Relaxed point defects in Th2Ca6Sc15HfO32 (Pm)

Each is one defect in a periodic cell, named by the atoms that it adds and removes. Nearby atoms may have rearranged, and its site needn't be the most stable one. Unless it was free, the lattice is the bulk crystal's, which may come from another functional.

One O vacancy (Ca12Hf2O63Sc30Th4), relaxed in r2SCAN:
111
Lattice="9.5174 -6.3081 0.0159 -9.5174 -6.3081 -0.0159 9.4984 25.2326 -11.1931" pbc="T T T"
O 5.891 17.345 -10.925
O 15.402 17.35 -10.915
O 5.891 20.504 -10.925
O 15.402 20.499 -10.915
O 8.721 11.107 -10.311
O 8.721 14.126 -10.311
O 8.679 17.313 -10.279
O 8.679 20.536 -10.279
Hf 10.309 18.924 -10.111
Sc 3.932 14.192 -9.984
Sc 13.503 14.193 -9.973
Sc 0.747 15.611 -10.036
Sc 10.265 15.93 -10.02
Sc 3.985 17.348 -9.989
Sc 13.449 17.349 -9.968
Hf 10.164 12.616 -9.918
Ca 7.12 9.474 -9.475
Ca 6.986 12.616 -9.491
Ca 7.12 15.759 -9.475
Ca 7.135 18.924 -9.499
O 11.49 11.096 -9.304
O 11.49 14.136 -9.304
O 2.041 14.177 -9.091
O 11.558 17.363 -9.075
O 4.529 9.453 -8.784
O 4.579 12.616 -8.798
O 14.045 12.616 -8.763
O 4.529 15.779 -8.784
O -0.202 12.616 -8.116
O 9.364 9.48 -8.039
O 9.37 12.616 -8.018
O 9.364 15.753 -8.039
O 6.731 4.724 -7.512
O 6.731 7.893 -7.512
O 6.736 11.039 -7.517
O 6.736 14.193 -7.517
Ca 2.285 9.47 -7.339
Ca 11.802 9.455 -7.323
Ca 2.311 12.616 -7.329
Ca 11.853 12.616 -7.263
Sc 5.402 6.308 -6.907
Sc 8.779 7.886 -6.886
Sc 5.379 9.464 -6.904
Sc 14.897 9.46 -6.888
Sc -0.738 11.039 -6.902
Sc 5.391 12.616 -6.887
Sc -0.761 7.903 -6.832
Sc 8.756 11.021 -6.816
O 3.965 4.733 -6.453
O 3.965 7.883 -6.453
O 13.497 7.882 -6.43
O 3.98 11.042 -6.446
O 1.168 4.732 -5.845
O 10.676 4.731 -5.849
O 1.168 7.885 -5.845
O 10.676 7.886 -5.849
O 8.345 3.16 -5.382
O -1.166 6.308 -5.374
O 8.338 6.308 -5.411
O 8.345 9.456 -5.382
O 5.517 0 -4.767
O 5.506 3.152 -4.777
O 5.497 6.308 -4.785
O 5.506 9.464 -4.777
Sc 0.774 0 -4.453
Sc 4.016 -1.574 -4.378
Sc 4.016 1.574 -4.378
Sc 0.783 3.145 -4.427
Sc 10.3 3.163 -4.411
Sc 3.994 4.727 -4.372
Sc 0.79 6.308 -4.4
Sc 3.994 7.89 -4.372
Th -2.356 1.576 -3.857
Th 7.183 1.576 -3.783
Th -2.334 4.732 -3.799
Th 7.162 4.732 -3.841
O 2.716 -3.127 -3.629
O 2.714 0 -3.624
O 2.716 3.127 -3.629
O 2.721 6.308 -3.628
O 0.023 -1.554 -3.265
O 0.023 1.554 -3.265
O 9.592 1.586 -3.198
O 0.074 4.722 -3.214
O 5.031 -4.732 -2.457
O -4.486 -1.576 -2.472
O 5.063 -1.579 -2.456
O 5.063 1.579 -2.456
O 7.488 -3.178 -1.862
O -2.03 -3.13 -1.878
O -2.032 0 -1.895
O 7.515 0 -1.865
Ca 2.408 -7.931 -1.678
Ca 2.408 -4.685 -1.678
Ca 2.42 -1.563 -1.694
Ca 2.42 1.563 -1.694
Sc 8.826 -4.709 -1.17
Sc -0.692 -1.599 -1.186
Sc -0.592 -7.876 -1.124
Sc -4.01 -6.308 -1.129
Sc 5.457 -6.308 -1.13
Sc -0.592 -4.741 -1.124
Sc 5.488 -3.16 -1.111
Sc -4.03 -3.148 -1.127
O 0.772 -9.624 -0.926
O 0.772 -2.992 -0.926
O 0.766 0 -0.822
O -5.923 -6.308 -0.289
O 3.568 -9.472 -0.246
O 3.519 -6.308 -0.232
O 3.568 -3.144 -0.246
